Relaxed structures from a DFT study of the reaction PH3(g) → PH2* + H* (dissociative adsorption) at two neighbouring atoms of a step's edge (bare C and bare C) on otherwise H-covered 4H-SiC(0001) with bilayer steps

They can include metastable forms and reference structures, such as a clean host or a free molecule. Learned potentials proposed many of the starting structures, and made any amorphous part.

A slab (C80H65PSi80, net moment 2 μB), relaxed in r2SCAN+rVV10 with the first 96 atoms held:
226
Lattice="12.2996 0 0 0 21.3035 0 0 0 22.5" pbc="T T F"
H 0 1.775 6
H 3.075 1.775 6
H 6.15 1.775 6
H 9.225 1.775 6
H 1.537 4.438 6
H 4.612 4.438 6
H 7.687 4.438 6
H 10.762 4.438 6
H 0 7.101 6
H 3.075 7.101 6
H 6.15 7.101 6
H 9.225 7.101 6
H 1.537 9.764 6
H 4.612 9.764 6
H 7.687 9.764 6
H 10.762 9.764 6
H 0 12.427 6
H 3.075 12.427 6
H 6.15 12.427 6
H 9.225 12.427 6
H 1.537 15.09 6
H 4.612 15.09 6
H 7.687 15.09 6
H 10.762 15.09 6
H 0 17.753 6
H 3.075 17.753 6
H 6.15 17.753 6
H 9.225 17.753 6
H 1.537 20.416 6
H 4.612 20.416 6
H 7.687 20.416 6
H 10.762 20.416 6
C 0 1.775 7.08
C 3.075 1.775 7.08
C 6.15 1.775 7.08
C 9.225 1.775 7.08
C 1.537 4.438 7.08
C 4.612 4.438 7.08
C 7.687 4.438 7.08
C 10.762 4.438 7.08
C 0 7.101 7.08
C 3.075 7.101 7.08
C 6.15 7.101 7.08
C 9.225 7.101 7.08
C 1.537 9.764 7.08
C 4.612 9.764 7.08
C 7.687 9.764 7.08
C 10.762 9.764 7.08
C 0 12.427 7.08
C 3.075 12.427 7.08
C 6.15 12.427 7.08
C 9.225 12.427 7.08
C 1.537 15.09 7.08
C 4.612 15.09 7.08
C 7.687 15.09 7.08
C 10.762 15.09 7.08
C 0 17.753 7.08
C 3.075 17.753 7.08
C 6.15 17.753 7.08
C 9.225 17.753 7.08
C 1.537 20.416 7.08
C 4.612 20.416 7.08
C 7.687 20.416 7.08
C 10.762 20.416 7.08
Si 0 0 7.707
Si 3.075 0 7.707
Si 6.15 0 7.707
Si 9.225 0 7.707
Si 1.537 2.663 7.707
Si 4.612 2.663 7.707
Si 7.687 2.663 7.707
Si 10.762 2.663 7.707
Si 0 5.326 7.707
Si 3.075 5.326 7.707
Si 6.15 5.326 7.707
Si 9.225 5.326 7.707
Si 1.537 7.989 7.707
Si 4.612 7.989 7.707
Si 7.687 7.989 7.707
Si 10.762 7.989 7.707
Si 0 10.652 7.707
Si 3.075 10.652 7.707
Si 6.15 10.652 7.707
Si 9.225 10.652 7.707
Si 1.537 13.315 7.707
Si 4.612 13.315 7.707
Si 7.687 13.315 7.707
Si 10.762 13.315 7.707
Si 0 15.978 7.707
Si 3.075 15.978 7.707
Si 6.15 15.978 7.707
Si 9.225 15.978 7.707
Si 1.537 18.641 7.707
Si 4.612 18.641 7.707
Si 7.687 18.641 7.707
Si 10.762 18.641 7.707
C 0 0.006 9.546
C 3.075 0.006 9.546
C 6.15 0.007 9.546
C 9.225 0.007 9.546
C 1.537 2.649 9.578
C 10.762 2.65 9.579
C 4.612 2.65 9.579
C 7.687 2.651 9.579
C 0 5.298 9.601
C 3.074 5.297 9.602
C 6.15 5.299 9.604
C 9.225 5.298 9.603
C 1.537 7.969 9.604
C 4.612 7.963 9.6
C 7.687 7.963 9.6
C 10.762 7.97 9.604
C 0 10.645 9.609
C 3.073 10.646 9.607
C 6.149 10.647 9.605
C 9.227 10.646 9.606
C 1.538 13.321 9.595
C 4.613 13.32 9.596
C 7.687 13.32 9.596
C 10.761 13.32 9.596
C 0 15.995 9.6
C 3.075 15.994 9.6
C 6.15 15.994 9.6
C 9.225 15.995 9.6
C 1.538 18.677 9.649
C 4.613 18.677 9.65
C 7.687 18.677 9.65
C 10.762 18.677 9.649
Si 0 1.756 10.172
Si 3.075 1.757 10.172
Si 6.15 1.757 10.172
Si 9.225 1.757 10.172
Si 1.537 4.4 10.23
Si 4.612 4.402 10.232
Si 7.688 4.402 10.232
Si 10.763 4.401 10.231
Si 0 7.067 10.235
Si 3.073 7.067 10.237
Si 6.149 7.069 10.241
Si 9.226 7.068 10.238
Si 1.538 9.745 10.247
Si 10.763 9.746 10.245
Si 4.611 9.754 10.234
Si 7.687 9.754 10.231
Si 0.001 12.43 10.207
Si 3.075 12.429 10.211
Si 6.15 12.427 10.212
Si 9.223 12.428 10.211
Si 1.538 15.1 10.214
Si 4.613 15.099 10.214
Si 7.687 15.1 10.214
Si 10.762 15.1 10.214
Si 0 17.771 10.245
Si 3.075 17.771 10.245
Si 6.15 17.771 10.245
Si 9.225 17.771 10.245
Si 1.538 20.496 10.257
Si 4.613 20.497 10.257
Si 7.687 20.497 10.257
Si 10.762 20.496 10.257
H 6.155 12.44 11.703
H 9.218 12.45 11.703
H 0.002 12.464 11.699
H 3.076 12.455 11.7
H 1.538 15.092 11.704
H 4.613 15.091 11.705
H 7.687 15.094 11.705
H 10.762 15.094 11.705
H 0 17.736 11.736
H 3.075 17.736 11.736
H 6.15 17.736 11.736
H 9.225 17.736 11.736
C 0 1.586 12.048
C 3.075 1.587 12.048
C 6.15 1.589 12.048
C 9.225 1.588 12.048
C 1.536 4.291 12.118
C 4.611 4.294 12.119
C 7.689 4.295 12.12
C 10.764 4.292 12.118
C 0 6.994 12.123
C 3.067 6.987 12.124
C 6.149 6.984 12.134
C 9.232 6.989 12.128
C 4.607 9.504 12.066
C 7.692 9.507 12.063
C 1.533 9.642 12.123
C 10.768 9.644 12.121
Si 1.538 0.518 12.346
Si 4.613 0.52 12.347
Si 7.687 0.52 12.347
Si 10.762 0.518 12.347
H 10.773 10.659 12.542
H 1.542 10.655 12.55
Si 0 3.36 12.72
Si 3.074 3.362 12.72
Si 6.15 3.365 12.721
Si 9.226 3.363 12.72
Si 1.533 6.082 12.737
Si 4.604 6.085 12.742
Si 7.694 6.086 12.743
Si 10.769 6.082 12.739
Si 0.001 8.772 12.752
Si 3.06 8.778 12.764
Si 6.15 8.792 12.771
Si 9.239 8.781 12.761
H 1.538 21.201 13.698
H 4.613 21.203 13.698
H 7.687 21.203 13.698
H 10.762 21.201 13.698
H 5.315 12.161 13.98
H 0 3.348 14.21
H 3.073 3.35 14.21
H 9.226 3.35 14.211
H 6.15 3.352 14.211
H 1.531 6.089 14.228
H 4.6 6.091 14.233
H 7.697 6.09 14.235
H 10.772 6.088 14.23
H 9.223 8.789 14.25
H 12.298 8.771 14.243
H 3.074 8.748 14.252
H 6.149 8.807 14.261
P 4.052 11.846 14.54
H 3.966 13.072 15.252
H 4.612 11.145 15.639

A slab (C80H65PSi80, net moment 2 μB), relaxed in r2SCAN+rVV10 with the first 96 atoms held:
226
Lattice="12.2996 0 0 0 21.3035 0 0 0 22.5" pbc="T T F"
H 0 1.775 6
H 3.075 1.775 6
H 6.15 1.775 6
H 9.225 1.775 6
H 1.537 4.438 6
H 4.612 4.438 6
H 7.687 4.438 6
H 10.762 4.438 6
H 0 7.101 6
H 3.075 7.101 6
H 6.15 7.101 6
H 9.225 7.101 6
H 1.537 9.764 6
H 4.612 9.764 6
H 7.687 9.764 6
H 10.762 9.764 6
H 0 12.427 6
H 3.075 12.427 6
H 6.15 12.427 6
H 9.225 12.427 6
H 1.537 15.09 6
H 4.612 15.09 6
H 7.687 15.09 6
H 10.762 15.09 6
H 0 17.753 6
H 3.075 17.753 6
H 6.15 17.753 6
H 9.225 17.753 6
H 1.537 20.416 6
H 4.612 20.416 6
H 7.687 20.416 6
H 10.762 20.416 6
C 0 1.775 7.08
C 3.075 1.775 7.08
C 6.15 1.775 7.08
C 9.225 1.775 7.08
C 1.537 4.438 7.08
C 4.612 4.438 7.08
C 7.687 4.438 7.08
C 10.762 4.438 7.08
C 0 7.101 7.08
C 3.075 7.101 7.08
C 6.15 7.101 7.08
C 9.225 7.101 7.08
C 1.537 9.764 7.08
C 4.612 9.764 7.08
C 7.687 9.764 7.08
C 10.762 9.764 7.08
C 0 12.427 7.08
C 3.075 12.427 7.08
C 6.15 12.427 7.08
C 9.225 12.427 7.08
C 1.537 15.09 7.08
C 4.612 15.09 7.08
C 7.687 15.09 7.08
C 10.762 15.09 7.08
C 0 17.753 7.08
C 3.075 17.753 7.08
C 6.15 17.753 7.08
C 9.225 17.753 7.08
C 1.537 20.416 7.08
C 4.612 20.416 7.08
C 7.687 20.416 7.08
C 10.762 20.416 7.08
Si 0 0 7.707
Si 3.075 0 7.707
Si 6.15 0 7.707
Si 9.225 0 7.707
Si 1.537 2.663 7.707
Si 4.612 2.663 7.707
Si 7.687 2.663 7.707
Si 10.762 2.663 7.707
Si 0 5.326 7.707
Si 3.075 5.326 7.707
Si 6.15 5.326 7.707
Si 9.225 5.326 7.707
Si 1.537 7.989 7.707
Si 4.612 7.989 7.707
Si 7.687 7.989 7.707
Si 10.762 7.989 7.707
Si 0 10.652 7.707
Si 3.075 10.652 7.707
Si 6.15 10.652 7.707
Si 9.225 10.652 7.707
Si 1.537 13.315 7.707
Si 4.612 13.315 7.707
Si 7.687 13.315 7.707
Si 10.762 13.315 7.707
Si 0 15.978 7.707
Si 3.075 15.978 7.707
Si 6.15 15.978 7.707
Si 9.225 15.978 7.707
Si 1.537 18.641 7.707
Si 4.612 18.641 7.707
Si 7.687 18.641 7.707
Si 10.762 18.641 7.707
C 0 0.006 9.546
C 3.075 0.007 9.546
C 6.15 0.007 9.546
C 9.225 0.007 9.546
C 1.537 2.65 9.578
C 10.762 2.65 9.578
C 4.612 2.651 9.579
C 7.687 2.651 9.579
C 0 5.298 9.601
C 3.075 5.298 9.603
C 6.15 5.299 9.604
C 9.225 5.298 9.603
C 1.538 7.969 9.604
C 4.612 7.963 9.6
C 7.687 7.963 9.599
C 10.762 7.969 9.604
C 0 10.645 9.609
C 3.073 10.646 9.606
C 6.15 10.647 9.604
C 9.227 10.646 9.606
C 1.538 13.321 9.595
C 4.613 13.32 9.597
C 7.687 13.32 9.596
C 10.761 13.32 9.596
C 0 15.994 9.6
C 3.075 15.994 9.6
C 6.15 15.994 9.6
C 9.225 15.994 9.6
C 1.538 18.677 9.649
C 4.612 18.677 9.649
C 7.687 18.677 9.649
C 10.762 18.677 9.649
Si 0 1.756 10.172
Si 3.075 1.757 10.172
Si 6.15 1.757 10.172
Si 9.225 1.757 10.172
Si 1.537 4.4 10.231
Si 4.612 4.402 10.232
Si 7.688 4.402 10.232
Si 10.763 4.401 10.231
Si 0 7.067 10.235
Si 3.073 7.067 10.238
Si 6.15 7.068 10.241
Si 9.226 7.068 10.238
Si 1.538 9.746 10.245
Si 10.762 9.746 10.245
Si 4.613 9.754 10.23
Si 7.688 9.754 10.231
Si 0 12.43 10.207
Si 3.075 12.428 10.21
Si 6.15 12.428 10.214
Si 9.223 12.428 10.212
Si 1.538 15.1 10.214
Si 4.613 15.1 10.214
Si 7.687 15.1 10.215
Si 10.762 15.1 10.215
Si 0 17.771 10.245
Si 3.075 17.771 10.245
Si 6.15 17.771 10.245
Si 9.225 17.771 10.245
Si 1.538 20.496 10.257
Si 4.613 20.497 10.257
Si 7.687 20.497 10.258
Si 10.762 20.496 10.257
H 3.074 12.449 11.7
H 6.155 12.441 11.705
H 9.218 12.449 11.703
H 0.001 12.463 11.699
H 1.539 15.092 11.705
H 4.612 15.093 11.705
H 7.686 15.093 11.706
H 10.762 15.093 11.705
H 0 17.736 11.736
H 3.075 17.735 11.736
H 6.15 17.735 11.736
H 9.225 17.736 11.736
C 0 1.586 12.048
C 3.075 1.587 12.048
C 6.15 1.589 12.048
C 9.225 1.587 12.048
C 1.536 4.292 12.118
C 4.611 4.294 12.12
C 7.689 4.294 12.12
C 10.764 4.292 12.118
C 0 6.993 12.122
C 3.067 6.988 12.128
C 6.15 6.983 12.134
C 9.232 6.989 12.128
C 4.608 9.503 12.06
C 7.692 9.504 12.061
C 1.533 9.644 12.122
C 10.768 9.643 12.121
Si 1.538 0.518 12.347
Si 4.613 0.52 12.347
Si 7.687 0.52 12.347
Si 10.762 0.518 12.347
H 1.531 10.658 12.544
H 10.772 10.658 12.542
Si 0 3.36 12.72
Si 3.074 3.362 12.72
Si 6.15 3.364 12.721
Si 9.226 3.362 12.72
Si 1.531 6.081 12.739
Si 4.606 6.084 12.744
Si 7.694 6.085 12.744
Si 10.768 6.082 12.739
Si 0 8.771 12.752
Si 3.062 8.779 12.761
Si 6.151 8.79 12.77
Si 9.238 8.78 12.761
H 4.695 11.398 13.663
H 1.538 21.201 13.698
H 4.613 21.203 13.698
H 7.687 21.204 13.699
H 10.762 21.202 13.698
H 4.148 13.358 13.985
H 0 3.348 14.21
H 3.073 3.35 14.211
H 9.227 3.35 14.211
H 6.15 3.352 14.211
H 1.528 6.088 14.23
H 4.602 6.089 14.235
H 7.697 6.09 14.235
H 10.772 6.088 14.23
H 0 8.771 14.242
H 3.084 8.789 14.25
H 6.145 8.808 14.259
H 9.221 8.788 14.25
P 5.003 12.414 14.613
H 3.995 11.984 15.516
